Crystal record: Hf8NiAg3 (P4/mmm)

This crystal was derived from Hf8NiCu3 (P4/mmm; itself a constructed crystal) by replacing Cu by Ag.

r2SCAN: meta-GGA DFT (VASP), gave the structure
PBEsol: plane-wave DFT (VASP), relaxed for itself
PET-OMat-S: machine-learned potential, relaxed for itself

Computing times, on virtual CPUs of a shared Intel Xeon server
Method | k-points | One run
r2SCAN (VASP) | 11×11×2 | 9.6 min on 16 CPUs
PBEsol (VASP) | 11×11×2 | 3.1 min on 16 CPUs
PET-OMat-S | n/a | under 1 s on 1 CPU
One run is the wall time to compute the 12-atom cell from scratch, at fixed geometry with those k-points, plus any analysis of its bands, orbitals and charges, which differs between methods.

The properties listed below are for a state with no moment on Ni. The density of states is a broadened average over interpolated bands, and can be 20% or more from the value at the Fermi level itself.

Tetragonal, P4/mmm (No. 123), with a = 3.188 Å, c = 23.208 Å
Ni 1a (0, 0, 0)
Ag 1b (0, 0, 1/2), 2h (1/2, 1/2, 0.2419)
Hf 2g (0, 0, 0.1568), 2g (0, 0, 0.3270), 2h (1/2, 1/2, 0.0688), 2h (1/2, 1/2, 0.4148)

Method | Formation energy (eV/atom) | Volume per atom (Å³) | Bulk modulus (GPa) | Density of states within 0.4 eV of E_F (states/eV per atom)
r2SCAN | −0.160 | 19.66 | n/a | 0.50
PBEsol | −0.186 | 19.18 | n/a | 0.56
PET-OMat-S | −0.176 | 20.03 | 114 | n/a

It has no band gap in r2SCAN, and the states at the Fermi level are mainly Hf d and Hf p.

At 0 K, PET-OMat-S finds no imaginary vibration in a supercell of 48 atoms.